Relaxed surfaces of Sr6NbO8 (Fm-3m)

Miller indices refer to the conventional cell with roughly a = 10.2 Å. A slab's termination, or an adsorbate's site, needn't be the most stable one. Unless it was free, the lattice is the bulk crystal's, which may come from another functional.

A (310) slab (8 Nb, 64 O and 48 Sr atoms), relaxed in r2SCAN with the first 38 atoms held:
120
Lattice="10.1281 0 0 0 16.0003 0 0 0 28.1132" pbc="T T F"
O 0 8.979 12.012
O 5.064 0.468 12.348
Sr 2.532 0.828 12.467
Sr 7.596 0.828 12.467
Sr 2.532 8.829 12.467
Sr 7.596 8.829 12.467
O 0 1.189 12.587
O 5.064 8.678 12.922
Nb 0 3.232 13.262
O 2.152 3.232 13.262
O 7.976 3.232 13.262
Sr 0 11.233 13.262
O 2.532 11.233 13.262
Sr 5.064 11.233 13.262
O 7.596 11.233 13.262
O 5.064 13.787 13.602
O 0 5.276 13.937
Sr 2.532 5.637 14.057
Sr 7.596 5.637 14.057
Sr 2.532 13.637 14.057
Sr 7.596 13.637 14.057
O 5.064 5.997 14.176
O 0 13.486 14.512
Sr 0 0.041 14.851
O 2.532 0.041 14.851
Sr 5.064 0.041 14.851
O 7.596 0.041 14.851
O 2.912 8.041 14.851
Nb 5.064 8.041 14.851
O 7.216 8.041 14.851
O 0 2.595 15.191
O 5.064 10.084 15.527
Sr 2.532 2.445 15.646
Sr 7.596 2.445 15.646
Sr 2.532 10.445 15.646
Sr 7.596 10.445 15.646
O 0 10.805 15.765
O 5.064 2.294 16.101
Sr 7.478 2.935 7.452
Sr 2.364 10.584 7.699
O 5.219 3.162 7.951
O 0.114 10.392 8.254
Sr 5.185 13.018 8.385
O 2.579 12.766 8.541
Sr 9.909 12.834 8.477
O 7.072 4.988 8.61
O 3.17 5.014 8.686
O 7.525 13.036 8.713
Nb 5.038 4.82 8.864
Sr 7.548 7.35 9.091
Sr 2.601 7.276 9.187
Sr 2.409 15.187 9.227
Sr 7.701 15.31 9.244
O 5.126 6.782 9.305
O 0.017 15.174 9.316
O 0.033 7.717 9.495
O 5.019 15.084 9.773
Sr 4.988 1.578 9.866
Sr 0.037 1.503 10.035
O 7.567 1.713 10.023
Nb 10.088 9.607 9.995
O 2.093 9.648 10.052
O 2.516 1.522 10.182
O 8.127 9.561 10.155
O 5.052 4.129 10.627
Sr 2.42 3.942 10.778
O 10.097 11.587 10.757
Sr 7.553 11.925 10.765
Sr 2.489 12.046 10.841
Sr 7.679 4.022 10.88
O 5.055 12.549 11.027
O -0.001 3.882 11.375
O 2.531 6.461 11.612
O 7.602 6.468 11.625
Sr 10.127 6.487 11.657
O 3.03 14.435 11.697
Nb 5.067 14.466 11.653
O 7.063 14.474 11.709
Sr 5.069 6.455 11.751
Sr 0.005 4.818 16.362
O 1.999 12.8 16.404
O 8.095 12.838 16.416
O 2.538 4.805 16.488
Sr 5.063 4.786 16.456
O 7.595 4.812 16.501
Nb 0.003 12.808 16.46
O 5.063 7.391 16.738
O 10.119 14.725 17.087
Sr 2.615 7.251 17.233
Sr 7.484 7.331 17.336
Sr 7.553 15.228 17.272
Sr 2.489 15.348 17.348
O 5.032 15.686 17.357
O 10.116 7.144 17.486
O 7.58 9.751 17.932
O 3.063 1.712 17.958
O 7.157 1.625 18.062
Nb 5.024 1.666 18.119
O 2.503 9.56 18.09
Sr 5.101 9.771 18.079
Sr 10.051 9.695 18.248
O 10.083 12.189 18.34
O 5.097 3.557 18.619
O 0.062 4.491 18.808
O 5.08 12.1 18.797
Sr 7.665 3.997 18.926
Sr 2.637 11.964 18.869
Sr 7.473 12.087 18.886
Sr 2.485 3.923 19.022
Nb 10.102 6.453 19.249
O 8.234 6.259 19.427
O 2.461 14.237 19.401
O 2.008 6.285 19.503
Sr 4.845 14.44 19.636
O 7.643 14.507 19.572
Sr 0.12 14.256 19.728
O 5.178 0.881 19.86
O 0.155 8.111 20.163
Sr 7.428 0.689 20.415
Sr 2.414 8.339 20.66

A (310) slab (8 Nb, 64 O and 48 Sr atoms, net moment 1.9 μB), relaxed in r2SCAN with the first 45 atoms held:
120
Lattice="10.1281 0 0 0 16.0003 0 0 0 27.7736" pbc="T T F"
O 0 8.508 11.554
Sr 2.532 0.869 11.673
Sr 7.596 0.869 11.673
Sr 2.532 8.869 11.673
Sr 7.596 8.869 11.673
O 5.064 9.23 11.792
O 0 0.719 12.128
Sr 0 3.273 12.467
O 2.532 3.273 12.467
Sr 5.064 3.273 12.467
O 7.596 3.273 12.467
O 2.912 11.273 12.467
Nb 5.064 11.273 12.467
O 7.216 11.273 12.467
O 0 5.828 12.807
O 5.064 13.317 13.143
Sr 2.532 5.677 13.262
Sr 7.596 5.677 13.262
Sr 2.532 13.677 13.262
Sr 7.596 13.677 13.262
O 0 14.038 13.381
O 5.064 5.527 13.717
Nb 0 0.081 14.057
O 2.152 0.081 14.057
O 7.976 0.081 14.057
Sr 0 8.081 14.057
O 2.532 8.081 14.057
Sr 5.064 8.081 14.057
O 7.596 8.081 14.057
O 5.064 10.636 14.396
O 0 2.125 14.732
Sr 2.532 2.485 14.851
Sr 7.596 2.485 14.851
Sr 2.532 10.485 14.851
Sr 7.596 10.485 14.851
O 5.064 2.846 14.97
O 0 10.335 15.306
O 2.912 4.889 15.646
Nb 5.064 4.889 15.646
O 7.216 4.889 15.646
Sr 0 12.889 15.646
O 2.532 12.889 15.646
Sr 5.064 12.889 15.646
O 7.596 12.889 15.646
O 0 15.444 15.985
Sr 5.064 4.915 7.64
Sr 0 5.126 7.565
O 2.488 5.076 7.832
O 7.64 5.076 7.832
O 1.904 13.209 7.843
O 8.224 13.209 7.843
Nb 0 13.312 8.068
Sr 2.572 15.485 8.294
Sr 7.556 15.485 8.294
O 5.064 7.293 8.362
Sr 2.612 7.355 8.361
Sr 7.516 7.355 8.361
O 0 15.196 8.435
O 5.064 15.784 8.711
O 0 7.15 8.999
Sr 0 9.608 9.216
Sr 5.064 9.541 9.321
O 3.089 1.616 9.416
Nb 5.064 1.584 9.446
O 7.039 1.616 9.416
O 2.53 9.643 9.399
O 7.598 9.643 9.399
O 0 12.127 9.632
O 5.064 3.605 9.896
Sr 2.515 4.036 9.911
Sr 7.613 4.036 9.911
Sr 2.573 12.03 9.932
Sr 7.555 12.03 9.932
O 0 4.574 10.196
O 5.064 11.914 10.537
O 2.543 14.525 10.801
O 7.585 14.525 10.801
Nb 0 6.483 10.859
O 2.008 6.48 10.907
O 8.12 6.48 10.907
Sr 5.064 14.428 10.892
Sr 0 14.5 10.966
O 5.064 1.045 11.375
O 5.064 6.78 16.226
Sr 2.445 15.366 16.405
Sr 7.683 15.366 16.405
Sr 2.534 7.304 16.489
Sr 7.594 7.304 16.489
O 0 7.783 16.578
O 5.064 15.247 16.717
Sr 0 1.805 17.333
O 2.067 9.742 17.312
O 8.062 9.742 17.312
O 2.554 1.671 17.351
O 7.574 1.671 17.351
Nb 0 9.724 17.358
Sr 5.064 1.811 17.487
O 5.064 4.241 17.498
O 0 11.65 17.789
O 0 4.211 18.012
Sr 2.392 4.154 18.052
Sr 7.736 4.154 18.052
O 5.064 12.648 18.09
Sr 2.495 12.154 18.212
Sr 7.633 12.154 18.212
Nb 5.064 14.585 18.487
O 3.081 14.475 18.645
O 7.047 14.475 18.645
O 2.526 6.541 18.757
O 7.603 6.541 18.757
Sr 0 6.497 18.857
Sr 5.064 6.225 19.054
O 0 8.964 19.101
O 0 0.557 19.342
O 5.064 0.192 19.49
O 5.064 8.455 19.549
Sr 2.781 8.821 19.629
Sr 7.347 8.821 19.629
Sr 2.278 0.488 19.766
Sr 7.85 0.488 19.766

A (111) slab (4 Nb, 32 O and 24 Sr atoms), relaxed in r2SCAN with the first 22 atoms held:
60
Lattice="7.1313 0 0 0.0607 12.3867 0 0 0 27.0616" pbc="T T F"
O 1.37 3.346 10.55
O 4.966 9.539 10.55
O 5.542 3.304 10.609
O 7.071 5.936 10.609
O 2.007 9.497 10.609
O 3.535 12.129 10.609
O 7.04 0.053 10.828
O 3.505 6.246 10.828
Sr 7.04 2.123 12.286
Sr 1.707 5.22 12.286
Sr 5.273 5.22 12.286
Sr 3.505 8.317 12.286
Sr 1.737 11.413 12.286
Sr 5.303 11.413 12.286
O 7.04 4.194 13.743
O 3.505 10.387 13.743
O 1.407 0.943 13.962
O 5.58 0.901 14.022
O 3.475 4.504 13.962
O 2.044 7.094 14.022
O 5.003 7.136 13.962
O 7.071 10.698 13.962
Sr 0.105 6.232 6.539
Sr 5.23 3.125 6.603
Sr 4.967 9.341 6.608
O 6.805 8.213 7.82
O 3.688 2.255 8.036
O 5.633 5.005 8.211
O 6.94 2.561 8.271
O 1.281 5.121 8.342
O 3.522 8.717 8.333
O 4.956 11.113 8.253
O 2.045 11.219 8.412
Sr 1.757 1.152 9.027
Sr 3.419 4.221 9.303
Sr 1.698 7.391 9.319
Sr 7.097 10.35 9.299
Sr 5.23 1.037 9.374
Nb 7.045 4.167 9.391
Sr 5.273 7.282 9.434
Nb 3.471 10.431 9.375
Sr 1.7 3.158 15.133
Nb 7.004 0.006 15.204
Sr 5.26 3.047 15.249
Nb 3.522 6.277 15.179
Sr 1.721 9.407 15.206
Sr 3.504 0.089 15.268
Sr 7.02 6.22 15.272
Sr 5.384 9.292 15.531
O 7.093 1.722 16.238
O 4.901 5.308 16.209
O 5.666 11.61 16.193
O 3.446 7.883 16.3
O 1.45 11.711 16.301
O 2.129 5.445 16.379
O 0.176 8.187 16.535
O 3.236 2.225 16.745
Sr 1.405 1.096 17.96
Sr 3.701 4.206 18.021
Sr 1.725 7.326 17.969

A (111) slab (4 Nb, 32 O and 24 Sr atoms), relaxed in r2SCAN with the first 19 atoms held:
60
Lattice="7.1313 0 0 0.0607 12.3867 0 0 0 27.0616" pbc="T T F"
Sr 0.105 6.232 6.54
Sr 5.23 3.125 6.604
Sr 4.967 9.341 6.609
O 6.805 8.213 7.821
O 3.688 2.255 8.037
O 5.633 5.005 8.212
O 6.94 2.561 8.272
O 1.281 5.121 8.343
O 3.522 8.717 8.334
O 4.956 11.113 8.253
O 2.045 11.219 8.413
Sr 1.757 1.152 9.028
Sr 3.419 4.221 9.304
Sr 1.698 7.391 9.319
Sr 7.097 10.35 9.3
Sr 5.23 1.037 9.375
Nb 7.045 4.167 9.392
Sr 5.273 7.282 9.434
Nb 3.471 10.431 9.376
O 1.363 3.348 10.535
O 5.584 3.385 10.605
O 6.993 5.875 10.62
O 2.058 9.529 10.627
O 4.994 9.515 10.646
O 3.583 12.063 10.588
O 7.066 0.041 10.768
O 3.421 6.289 10.837
Sr 7.067 2.089 12.22
Sr 1.801 11.492 12.248
Sr 5.206 5.188 12.298
Sr 1.636 5.289 12.273
Sr 3.531 8.361 12.348
Sr 5.366 11.322 12.318
O 6.97 4.176 13.721
O 3.558 10.394 13.805
O 1.406 0.942 13.887
O 5.594 0.92 13.911
O 3.411 4.59 13.951
O 2.024 7.058 13.993
O 7.17 10.793 13.954
O 4.917 7.096 14.085
Sr 1.674 3.172 15.091
Nb 7.016 0.038 15.155
Sr 3.509 0.111 15.242
Sr 5.233 3.042 15.214
Nb 3.457 6.263 15.201
Sr 1.687 9.419 15.215
Sr 6.955 6.194 15.306
Sr 5.31 9.29 15.648
O 5.668 11.644 16.142
O 7.085 1.762 16.186
O 4.838 5.267 16.236
O 3.362 7.886 16.342
O 1.449 11.752 16.277
O 2.053 5.427 16.409
O 0.125 8.19 16.532
O 3.208 2.228 16.704
Sr 1.373 1.117 17.931
Sr 3.661 4.183 18.026
Sr 1.661 7.307 17.988

A (111) slab with H added as an adsorbate (1 H, 4 Nb, 32 O and 24 Sr atoms, net moment 1 μB), relaxed in r2SCAN with the first 19 atoms held:
61
Lattice="7.1313 0 0 0.0607 12.3867 0 0 0 27.0616" pbc="T T F"
Sr 3.701 4.206 6.54
Sr 1.405 1.096 6.601
Sr 1.725 7.326 6.592
O 3.236 2.225 7.816
O 0.176 8.187 8.025
O 2.129 5.445 8.182
O 7.093 1.722 8.323
O 3.446 7.883 8.26
O 1.45 11.711 8.26
O 4.901 5.308 8.351
O 5.666 11.61 8.368
Sr 5.384 9.292 9.029
Sr 3.504 0.089 9.292
Sr 5.26 3.047 9.312
Sr 7.02 6.22 9.289
Nb 7.004 0.006 9.357
Sr 1.7 3.158 9.427
Nb 3.522 6.277 9.382
Sr 1.721 9.407 9.355
O 4.976 7.085 10.529
O 1.412 0.927 10.643
O 5.607 0.909 10.606
O 3.453 4.561 10.609
O 2.069 7.054 10.591
O 7.16 10.763 10.572
O 3.584 10.392 10.748
O 7.006 4.152 10.838
Sr 3.558 8.336 12.211
Sr 5.38 11.344 12.229
Sr 7.084 2.1 12.319
Sr 5.22 5.14 12.283
Sr 1.69 5.242 12.314
Sr 1.819 11.481 12.272
O 7.096 0.073 13.792
O 3.454 6.245 13.775
O 5.039 9.498 13.839
O 7.012 5.836 13.937
O 2.102 9.513 13.875
O 3.616 12.089 13.905
O 5.57 3.379 14.024
O 1.419 3.356 14.066
Sr 5.308 7.298 15.102
Nb 3.54 10.406 15.113
Sr 5.261 1.01 15.2
Nb 7.062 4.204 15.202
Sr 7.168 10.32 15.225
Sr 1.744 7.42 15.262
Sr 1.697 1.098 15.406
Sr 3.461 4.297 15.425
O 2.128 11.208 16.069
O 7.006 2.504 16.241
O 1.31 5.18 16.246
O 3.605 8.734 16.176
O 5.044 11.112 16.169
O 5.702 4.986 16.422
O 3.696 2.203 16.745
O 6.86 8.254 16.657
H 3.195 1.977 17.545
Sr 5.05 9.485 17.947
Sr 0.057 6.269 18.049
Sr 5.772 2.859 18.225

A (111) slab with H added as an adsorbate (1 H, 4 Nb, 32 O and 24 Sr atoms, net moment 1 μB), relaxed in r2SCAN with the first 19 atoms held:
61
Lattice="7.1313 0 0 0.0607 12.3867 0 0 0 27.0616" pbc="T T F"
Sr 0.105 6.232 6.54
Sr 5.23 3.125 6.604
Sr 4.967 9.341 6.609
O 6.805 8.213 7.821
O 3.688 2.255 8.037
O 5.633 5.005 8.212
O 6.94 2.561 8.272
O 1.281 5.121 8.343
O 3.522 8.717 8.334
O 4.956 11.113 8.253
O 2.045 11.219 8.413
Sr 1.757 1.152 9.028
Sr 3.419 4.221 9.304
Sr 1.698 7.391 9.319
Sr 7.097 10.35 9.3
Sr 5.23 1.037 9.375
Nb 7.045 4.167 9.392
Sr 5.273 7.282 9.434
Nb 3.471 10.431 9.376
O 1.363 3.353 10.536
O 5.588 3.39 10.607
O 6.998 5.878 10.62
O 2.055 9.524 10.624
O 4.986 9.516 10.648
O 3.578 12.065 10.586
O 7.064 0.044 10.765
O 3.42 6.289 10.847
Sr 7.069 2.105 12.222
Sr 1.791 11.482 12.236
Sr 5.226 5.2 12.328
Sr 1.629 5.301 12.299
Sr 3.516 8.338 12.332
Sr 5.362 11.344 12.286
O 6.986 4.199 13.786
O 3.564 10.363 13.802
O 1.405 0.94 13.851
O 5.601 0.93 13.885
O 7.162 10.741 13.915
O 3.418 4.595 13.954
O 1.995 7.064 14.039
O 4.971 7.077 14.08
Nb 7.03 0.035 15.124
Sr 1.691 3.143 15.116
Sr 3.527 0.125 15.231
Nb 3.478 6.235 15.219
Sr 1.718 9.436 15.22
Sr 5.254 3.025 15.265
Sr 7.004 6.148 15.442
Sr 5.274 9.339 15.411
O 5.679 11.615 16.077
O 7.109 1.706 16.188
O 1.467 11.716 16.182
O 4.851 5.254 16.262
O 3.448 7.93 16.259
O 2.111 5.459 16.438
O 3.24 2.179 16.665
O 0.127 8.233 16.752
H 6.822 8.563 17.555
Sr 1.416 0.948 17.958
Sr 3.586 4.146 18.067
Sr 2.188 7.561 18.229

A (111) slab with H added as an adsorbate (1 H, 4 Nb, 32 O and 24 Sr atoms, net moment 1 μB), relaxed in r2SCAN with the first 19 atoms held:
61
Lattice="7.1313 0 0 0.0607 12.3867 0 0 0 27.0616" pbc="T T F"
Sr 0.105 6.232 6.54
Sr 5.23 3.125 6.604
Sr 4.967 9.341 6.609
O 6.805 8.213 7.821
O 3.688 2.255 8.037
O 5.633 5.005 8.212
O 6.94 2.561 8.272
O 1.281 5.121 8.343
O 3.522 8.717 8.334
O 4.956 11.113 8.253
O 2.045 11.219 8.413
Sr 1.757 1.152 9.028
Sr 3.419 4.221 9.304
Sr 1.698 7.391 9.319
Sr 7.097 10.35 9.3
Sr 5.23 1.037 9.375
Nb 7.045 4.167 9.392
Sr 5.273 7.282 9.434
Nb 3.471 10.431 9.376
O 1.368 3.34 10.525
O 5.589 3.384 10.612
O 6.995 5.865 10.627
O 2.056 9.529 10.629
O 4.982 9.515 10.64
O 3.57 12.071 10.578
O 7.072 0.049 10.763
O 3.432 6.282 10.848
Sr 7.088 2.107 12.203
Sr 1.8 11.482 12.224
Sr 5.212 5.197 12.308
Sr 1.65 5.253 12.304
Sr 5.327 11.334 12.296
Sr 3.536 8.351 12.364
O 7.006 4.159 13.746
O 3.537 10.41 13.819
O 1.396 0.948 13.913
O 5.559 0.902 13.858
O 7.129 10.793 13.878
O 3.382 4.552 13.989
O 2.012 7.04 13.987
O 4.905 7.072 14.084
Nb 7.032 0.057 15.027
Sr 5.232 3.072 15.128
Nb 3.43 6.255 15.218
Sr 1.635 9.395 15.172
Sr 3.457 0.026 15.344
Sr 1.605 3.167 15.31
Sr 6.945 6.209 15.333
Sr 5.279 9.301 15.71
O 6.996 1.717 16.156
O 4.836 5.278 16.247
O 1.344 11.681 16.203
O 5.703 11.684 16.225
O 3.337 7.9 16.311
O 2.048 5.441 16.444
O 0.095 8.211 16.522
O 3.466 2.3 16.688
H 3.448 1.732 17.479
Sr 1.68 7.43 18.036
Sr 7.02 0.272 18.087
Sr 3.799 4.37 18.181
